Relaxed surfaces of Si3Ga16Zn5As24 (P2)

Miller indices refer to the conventional cell with roughly a = 8.0 Å, b = 5.6 Å, c = 23.9 Å, beta = 89.7°. A slab's termination, or an adsorbate's site, needn't be the most stable one. Unless it was free, the lattice is the bulk crystal's, which may come from another functional.

A (001) slab (24 As, 16 Ga, 3 Si and 5 Zn atoms), relaxed in r2SCAN with the first 24 atoms held:
48
Lattice="5.643 0 0 0 7.9573 0 0 0 35.8833" pbc="T T F"
As 1.336 7.91 5.538
As 1.129 3.954 5.647
Zn 2.439 1.992 6.149
Ga 2.434 5.91 6.229
Ga 0.089 7.935 7.62
As 4.266 1.982 7.7
Si 0.019 3.931 7.705
As 4.303 5.904 7.764
Ga 2.813 1.966 9.698
As 1.405 3.981 9.673
Zn 2.819 5.955 9.693
As 1.392 7.918 9.753
Si 5.637 0 11.685
As 4.241 1.952 11.706
Ga 5.642 3.979 11.685
As 4.241 6.005 11.664
As 1.392 0.04 13.617
Zn 2.819 2.002 13.677
As 1.405 3.976 13.696
Ga 2.813 5.991 13.672
Ga 0.015 0.034 15.646
As 4.248 2.065 15.636
Si 5.633 4.016 15.63
As 4.243 5.965 15.673
As 1.444 0.032 17.603
Ga 2.795 2.058 17.631
As 1.355 4.056 17.577
Zn 2.823 6.002 17.655
Ga 0.018 0.052 19.607
As 4.2 2.046 19.638
Ga 5.604 4.045 19.613
As 4.212 6.035 19.627
As 1.402 0.06 21.614
As 1.413 4.042 21.583
Ga 2.822 2.038 21.677
Ga 2.845 6.044 21.661
Zn 0.032 0.058 23.624
Ga 5.633 4.044 23.589
As 4.24 2.033 23.651
As 4.233 6.049 23.658
As 1.487 0.062 25.582
As 1.458 4.041 25.581
Ga 2.902 2.05 25.734
Ga 2.9 6.031 25.742
Ga 5.341 0.063 27.18
Ga 5.304 4.039 27.192
As 4.139 2.047 27.87
As 4.144 6.034 27.875

A (001) slab with H added as an adsorbate (48 As, 32 Ga, 1 H, 6 Si and 10 Zn atoms), relaxed in r2SCAN with the first 48 atoms held:
97
Lattice="5.643 7.9573 0 -5.643 7.9573 0 0 0 35.8833" pbc="T T F"
As -1.527 6.04 5.517
As 4.116 6.04 5.517
As -1.531 10.006 5.522
As 4.112 10.006 5.522
Ga -0.359 4.044 6.177
Ga -0.323 8.024 6.202
Ga 5.32 8.024 6.202
Ga -0.359 12.001 6.177
Ga -2.759 6.039 7.658
Ga 2.884 6.039 7.658
Ga -2.757 10.007 7.667
Ga 2.886 10.007 7.667
As 1.444 4.044 7.781
As -4.18 8.023 7.8
As 1.463 8.023 7.8
As 1.444 12.001 7.781
As -1.431 6.055 9.744
As 4.212 6.055 9.744
Zn 0.003 0.067 9.75
As -1.431 2.036 9.756
Ga -0.038 4.045 9.75
Zn 0.003 8.024 9.75
As -1.431 9.993 9.756
Ga -0.038 12.003 9.75
Ga -2.841 9.998 11.74
Ga 2.802 9.998 11.74
As 1.389 4.047 11.767
Ga -2.813 6.048 11.753
Ga 2.83 6.048 11.753
As -4.261 8.019 11.751
As 1.382 8.019 11.751
As 1.389 12.004 11.767
Ga 0.015 0.057 13.78
As -1.445 2.048 13.752
Ga -0.045 4.047 13.764
As -1.43 6.038 13.762
As 4.213 6.038 13.762
Ga 0.015 8.014 13.78
As -1.445 10.005 13.752
Ga -0.045 12.004 13.764
Zn -2.827 6.001 15.733
Zn 2.816 6.001 15.733
As 1.354 4.056 15.802
As -4.199 7.991 15.779
As 1.444 7.991 15.779
Ga -2.853 10.017 15.758
Ga 2.79 10.017 15.758
As 1.354 12.013 15.802
Ga 0.021 0.037 17.741
As -1.393 2.067 17.746
As -1.4 5.968 17.71
Ga 0.014 7.995 17.734
As -1.396 10.025 17.75
As -1.396 13.926 17.706
Si -0.007 4.019 17.753
Si -0.007 11.975 17.753
As 1.408 3.98 19.688
Ga -2.821 5.993 19.715
Ga 2.823 5.993 19.705
Zn -2.82 9.961 19.712
Zn 2.824 9.96 19.704
As 1.409 11.934 19.687
As -4.247 7.997 19.778
As 1.394 7.997 19.763
Ga 0.012 3.982 21.703
As -1.397 6.008 21.728
As 4.254 6.005 21.712
Si -5.634 7.957 21.72
Si 0 7.96 21.693
As -1.395 9.912 21.682
As 4.257 9.909 21.667
Ga 0.016 11.933 21.703
As 1.403 7.928 23.62
As 1.413 3.976 23.717
Zn -2.817 5.98 23.697
Zn 2.823 5.957 23.661
As -4.268 7.928 23.683
Ga -2.81 9.911 23.693
Ga 2.846 9.927 23.667
As 1.426 11.937 23.71
Ga 0.023 7.943 25.638
As -1.309 13.854 25.59
As -1.359 2 25.689
Si 0.025 3.945 25.673
As -1.358 5.903 25.665
As -1.386 9.958 25.722
Si 0.036 11.878 25.662
Ga -5.541 7.948 25.815
Ga 2.535 5.701 27.143
Ga -3.235 5.943 27.202
Zn -3.222 9.924 27.273
Zn 2.516 10.174 27.27
As 1.633 7.919 27.535
As 1.092 3.924 27.779
As 1.064 11.965 27.78
As -4.329 7.921 27.922
H 0.612 7.711 28.623

A (001) slab with H added as an adsorbate (48 As, 32 Ga, 1 H, 6 Si and 10 Zn atoms), relaxed in r2SCAN with the first 48 atoms held:
97
Lattice="5.643 7.9573 0 -5.643 7.9573 0 0 0 35.8833" pbc="T T F"
As -4.307 7.91 5.538
As 1.336 7.91 5.538
As 1.129 3.954 5.647
As 1.129 11.911 5.647
Zn -3.204 9.95 6.149
Zn 2.439 9.95 6.149
Ga -3.209 5.91 6.229
Ga 2.434 5.91 6.229
Ga -5.554 7.935 7.62
Ga 0.089 7.935 7.62
As -1.377 1.982 7.7
Si 0.019 3.931 7.705
As -1.377 9.939 7.7
Si 0.019 11.888 7.705
As -1.34 5.904 7.764
As -1.34 13.861 7.764
As 1.405 3.981 9.673
Zn -2.824 5.955 9.693
Zn 2.819 5.955 9.693
Ga -2.83 9.923 9.698
Ga 2.813 9.923 9.698
As 1.405 11.939 9.673
As -4.251 7.918 9.753
As 1.392 7.918 9.753
Ga -0.001 3.979 11.685
As -1.402 6.005 11.664
As 4.241 6.005 11.664
Si -0.006 7.957 11.685
Si 5.637 7.957 11.685
As -1.402 9.91 11.706
As 4.241 9.91 11.706
Ga -0.001 11.936 11.685
As -4.251 7.997 13.617
As 1.392 7.997 13.617
As 1.405 3.976 13.696
Ga -2.83 5.991 13.672
Ga 2.813 5.991 13.672
Zn -2.824 9.959 13.677
Zn 2.819 9.959 13.677
As 1.405 11.933 13.696
Ga 0.015 0.034 15.646
As -1.395 2.065 15.636
Si -0.01 4.016 15.63
Ga 0.015 7.991 15.646
As -1.395 10.022 15.636
Si -0.01 11.974 15.63
As -1.4 5.965 15.673
As -1.4 13.923 15.673
As 1.351 4.053 17.578
Zn 2.817 6.001 17.649
As -4.202 7.988 17.601
As 1.437 7.988 17.604
Ga -2.849 10.013 17.631
Ga 2.794 10.012 17.632
As 1.354 12.012 17.574
Zn -2.819 6.001 17.658
Ga 0.017 0.05 19.603
Ga -0.05 4.042 19.611
As -1.436 6.032 19.633
As 4.207 6.033 19.617
Ga 0.013 8.009 19.609
As -1.45 10.002 19.642
As 4.193 9.998 19.642
Ga -0.047 12.001 19.604
As 1.393 4.041 21.591
Ga 2.826 6.044 21.626
As -4.25 8.013 21.615
As 1.38 8.013 21.627
As 1.404 11.999 21.579
Ga -2.805 6.044 21.656
Ga -2.841 9.994 21.667
Ga 2.801 9.986 21.668
Zn 0.007 0.061 23.595
Ga -0.056 4.04 23.58
As 4.22 6.05 23.625
Zn -0.003 8.01 23.62
As -1.419 9.99 23.649
Ga -0.046 11.994 23.555
As -1.422 2.022 23.651
As -1.44 6.045 23.68
As 1.395 4.017 25.608
Ga 2.775 6.024 25.575
As -4.16 8.029 25.571
As 1.428 8.036 25.623
As 1.439 11.984 25.565
Ga -2.765 6.022 25.75
Ga -2.754 10.023 25.698
Ga 2.883 9.997 25.699
Ga -0.384 4.065 27.23
Ga -0.352 7.986 27.214
Ga 5.419 8.242 27.19
Ga -0.27 11.775 27.21
As -1.276 13.988 27.517
As -1.576 6.029 27.925
As -1.599 9.953 27.924
As 4.05 10.045 27.921
H 3.445 6.041 28.71

A (001) slab with O added as an adsorbate (48 As, 32 Ga, 1 O, 6 Si and 10 Zn atoms), relaxed in r2SCAN with the first 48 atoms held:
97
Lattice="5.643 7.9573 0 -5.643 7.9573 0 0 0 35.8833" pbc="T T F"
As -1.527 6.04 5.517
As 4.116 6.04 5.517
As -1.531 10.006 5.522
As 4.112 10.006 5.522
Ga -0.359 4.044 6.177
Ga -0.323 8.024 6.202
Ga 5.32 8.024 6.202
Ga -0.359 12.001 6.177
Ga -2.759 6.039 7.658
Ga 2.884 6.039 7.658
Ga -2.757 10.007 7.667
Ga 2.886 10.007 7.667
As 1.444 4.044 7.781
As -4.18 8.023 7.8
As 1.463 8.023 7.8
As 1.444 12.001 7.781
As -1.431 6.055 9.744
As 4.212 6.055 9.744
Zn 0.003 0.067 9.75
As -1.431 2.036 9.756
Ga -0.038 4.045 9.75
Zn 0.003 8.024 9.75
As -1.431 9.993 9.756
Ga -0.038 12.003 9.75
Ga -2.841 9.998 11.74
Ga 2.802 9.998 11.74
As 1.389 4.047 11.767
Ga -2.813 6.048 11.753
Ga 2.83 6.048 11.753
As -4.261 8.019 11.751
As 1.382 8.019 11.751
As 1.389 12.004 11.767
Ga 0.015 0.057 13.78
As -1.445 2.048 13.752
Ga -0.045 4.047 13.764
As -1.43 6.038 13.762
As 4.213 6.038 13.762
Ga 0.015 8.014 13.78
As -1.445 10.005 13.752
Ga -0.045 12.004 13.764
Zn -2.827 6.001 15.733
Zn 2.816 6.001 15.733
As 1.354 4.056 15.802
As -4.199 7.991 15.779
As 1.444 7.991 15.779
Ga -2.853 10.017 15.758
Ga 2.79 10.017 15.758
As 1.354 12.013 15.802
Ga 0.017 0.037 17.739
As -1.396 2.066 17.748
As -1.399 5.968 17.707
Ga 0.019 7.993 17.74
As -1.394 10.023 17.744
As -1.399 13.925 17.707
Si -0.008 4.018 17.752
Si -0.006 11.975 17.756
As 1.408 3.974 19.681
Ga -2.823 5.991 19.711
Ga 2.821 5.988 19.712
Zn -2.819 9.956 19.705
Zn 2.823 9.958 19.713
As 1.407 11.933 19.69
As -4.25 7.994 19.769
As 1.397 7.993 19.768
Ga 0.018 3.977 21.703
As -1.394 6 21.715
As 4.246 5.998 21.719
Si 0.007 7.954 21.712
Si 5.637 7.953 21.709
As -1.388 9.904 21.664
As 4.25 9.912 21.676
Ga 0.019 11.931 21.715
As -4.263 7.915 23.642
As 1.4 7.92 23.649
As 1.423 3.973 23.698
Zn -2.824 5.963 23.68
Zn 2.837 5.959 23.697
Ga -2.821 9.9 23.66
Ga 2.831 9.913 23.688
As 1.405 11.93 23.736
As -1.3 5.927 25.575
Si -0.07 11.85 25.638
As -1.337 1.978 25.665
Si 0.042 3.941 25.674
As -1.425 9.91 25.674
As -1.348 13.861 25.658
Ga -5.516 7.91 25.783
Ga 0.116 7.966 25.766
O 0.763 11.723 27.009
Ga 2.404 5.908 27.175
Zn -3.251 9.915 27.243
Ga -2.886 6.001 27.397
Zn 2.757 9.787 27.495
As 1.115 3.943 27.747
As -4.305 7.863 27.89
As 1.328 7.919 27.879
As 1.937 11.893 28.43

A (001) slab with O added as an adsorbate (48 As, 32 Ga, 1 O, 6 Si and 10 Zn atoms), relaxed in r2SCAN with the first 48 atoms held:
97
Lattice="5.643 7.9573 0 -5.643 7.9573 0 0 0 35.8833" pbc="T T F"
As -1.527 6.04 5.517
As 4.116 6.04 5.517
As -1.531 10.006 5.522
As 4.112 10.006 5.522
Ga -0.359 4.044 6.177
Ga -0.323 8.024 6.202
Ga 5.32 8.024 6.202
Ga -0.359 12.001 6.177
Ga -2.759 6.039 7.658
Ga 2.884 6.039 7.658
Ga -2.757 10.007 7.667
Ga 2.886 10.007 7.667
As 1.444 4.044 7.781
As -4.18 8.023 7.8
As 1.463 8.023 7.8
As 1.444 12.001 7.781
As -1.431 6.055 9.744
As 4.212 6.055 9.744
Zn 0.003 0.067 9.75
As -1.431 2.036 9.756
Ga -0.038 4.045 9.75
Zn 0.003 8.024 9.75
As -1.431 9.993 9.756
Ga -0.038 12.003 9.75
Ga -2.841 9.998 11.74
Ga 2.802 9.998 11.74
As 1.389 4.047 11.767
Ga -2.813 6.048 11.753
Ga 2.83 6.048 11.753
As -4.261 8.019 11.751
As 1.382 8.019 11.751
As 1.389 12.004 11.767
Ga 0.015 0.057 13.78
As -1.445 2.048 13.752
Ga -0.045 4.047 13.764
As -1.43 6.038 13.762
As 4.213 6.038 13.762
Ga 0.015 8.014 13.78
As -1.445 10.005 13.752
Ga -0.045 12.004 13.764
Zn -2.827 6.001 15.733
Zn 2.816 6.001 15.733
As 1.354 4.056 15.802
As -4.199 7.991 15.779
As 1.444 7.991 15.779
Ga -2.853 10.017 15.758
Ga 2.79 10.017 15.758
As 1.354 12.013 15.802
Ga 0.022 0.04 17.745
As -1.396 2.068 17.746
Si -0.012 4.022 17.748
As -1.409 5.97 17.718
Ga 0.012 7.994 17.734
As -1.395 10.027 17.744
As -1.393 13.928 17.701
Si -0.005 11.977 17.757
As 1.403 3.984 19.672
Ga -2.821 5.993 19.738
Ga 2.818 5.995 19.696
Zn -2.824 9.966 19.703
Zn 2.817 9.959 19.706
As 1.405 11.937 19.696
As -4.248 8 19.781
As 1.391 7.994 19.759
Si 0 0.01 21.726
Ga 0.009 3.987 21.687
As 4.251 6.012 21.691
Si 0.002 7.958 21.7
As -1.387 9.903 21.655
As 4.249 9.921 21.661
Ga 0.011 11.938 21.723
As -1.412 6.008 21.768
As 1.464 3.955 23.642
Zn 2.82 5.975 23.643
As 1.411 7.951 23.616
Zn -2.873 5.973 23.746
As -4.302 7.937 23.701
Ga -2.795 9.879 23.659
Ga 2.838 9.956 23.673
As 1.372 11.938 23.756
Si 0.119 3.924 25.609
As -1.225 5.921 25.559
As -1.374 13.881 25.583
As -1.408 2.059 25.684
As -1.411 9.906 25.68
Si -0.069 11.881 25.706
Ga -0.004 0.027 25.819
Ga 0.159 7.976 25.752
Ga 2.425 5.931 27.14
O -1.838 5.744 27.213
Zn -3.224 9.881 27.257
Zn 2.414 10.09 27.252
Ga -3.613 5.95 27.56
As 1.157 3.958 27.698
As 1.397 7.966 27.829
As 0.851 11.827 27.841
As -4.592 8.058 27.99

A (001) slab (48 As, 32 Ga, 6 Si and 10 Zn atoms), relaxed in r2SCAN with the first 48 atoms held:
96
Lattice="5.643 7.9573 0 -5.643 7.9573 0 0 0 35.8833" pbc="T T F"
As -1.527 6.04 5.517
As 4.116 6.04 5.517
As -1.531 10.006 5.522
As 4.112 10.006 5.522
Ga -0.359 4.044 6.177
Ga -0.323 8.024 6.202
Ga 5.32 8.024 6.202
Ga -0.359 12.001 6.177
Ga -2.759 6.039 7.658
Ga 2.884 6.039 7.658
Ga -2.757 10.007 7.667
Ga 2.886 10.007 7.667
As 1.444 4.044 7.781
As -4.18 8.023 7.8
As 1.463 8.023 7.8
As 1.444 12.001 7.781
As -1.431 6.055 9.744
As 4.212 6.055 9.744
Zn 0.003 0.067 9.75
As -1.431 2.036 9.756
Ga -0.038 4.045 9.75
Zn 0.003 8.024 9.75
As -1.431 9.993 9.756
Ga -0.038 12.003 9.75
Ga -2.841 9.998 11.74
Ga 2.802 9.998 11.74
As 1.389 4.047 11.767
Ga -2.813 6.048 11.753
Ga 2.83 6.048 11.753
As -4.261 8.019 11.751
As 1.382 8.019 11.751
As 1.389 12.004 11.767
Ga 0.015 0.057 13.78
As -1.445 2.048 13.752
Ga -0.045 4.047 13.764
As -1.43 6.038 13.762
As 4.213 6.038 13.762
Ga 0.015 8.014 13.78
As -1.445 10.005 13.752
Ga -0.045 12.004 13.764
Zn -2.827 6.001 15.733
Zn 2.816 6.001 15.733
As 1.354 4.056 15.802
As -4.199 7.991 15.779
As 1.444 7.991 15.779
Ga -2.853 10.017 15.758
Ga 2.79 10.017 15.758
As 1.354 12.013 15.802
Ga 0.019 0.037 17.743
As -1.394 2.067 17.747
As -1.397 5.968 17.706
Ga 0.019 7.994 17.743
As -1.394 10.024 17.747
As -1.398 13.926 17.706
Si -0.005 4.018 17.755
Si -0.005 11.976 17.755
As 1.409 3.977 19.685
Ga -2.819 5.992 19.713
Ga 2.824 5.992 19.713
Zn -2.816 9.958 19.713
Zn 2.826 9.958 19.713
As 1.409 11.935 19.685
As -4.246 7.996 19.771
As 1.397 7.996 19.771
Ga 0.02 3.974 21.712
As -1.39 6.004 21.715
As 4.253 6.004 21.715
Si -5.633 7.958 21.72
Si 0.01 7.958 21.72
As -1.388 9.907 21.672
As 4.254 9.907 21.672
Ga 0.02 11.932 21.712
As 1.424 3.974 23.708
Zn -2.811 5.967 23.686
Zn 2.832 5.968 23.686
As -4.255 7.926 23.665
As 1.388 7.925 23.666
Ga -2.796 9.913 23.691
Ga 2.847 9.913 23.692
As 1.424 11.932 23.708
As -1.331 5.903 25.621
As -1.332 13.86 25.621
As -1.365 1.986 25.698
Si 0.035 3.933 25.679
As -1.364 9.943 25.697
Si 0.035 11.891 25.68
Ga -5.552 7.935 25.797
Ga 0.091 7.934 25.8
Ga -3.198 5.909 27.159
Ga 2.446 5.91 27.161
Zn -3.198 9.955 27.242
Zn 2.445 9.951 27.243
As 1.138 3.958 27.739
As 1.14 11.914 27.738
As -4.283 7.911 27.862
As 1.359 7.91 27.866
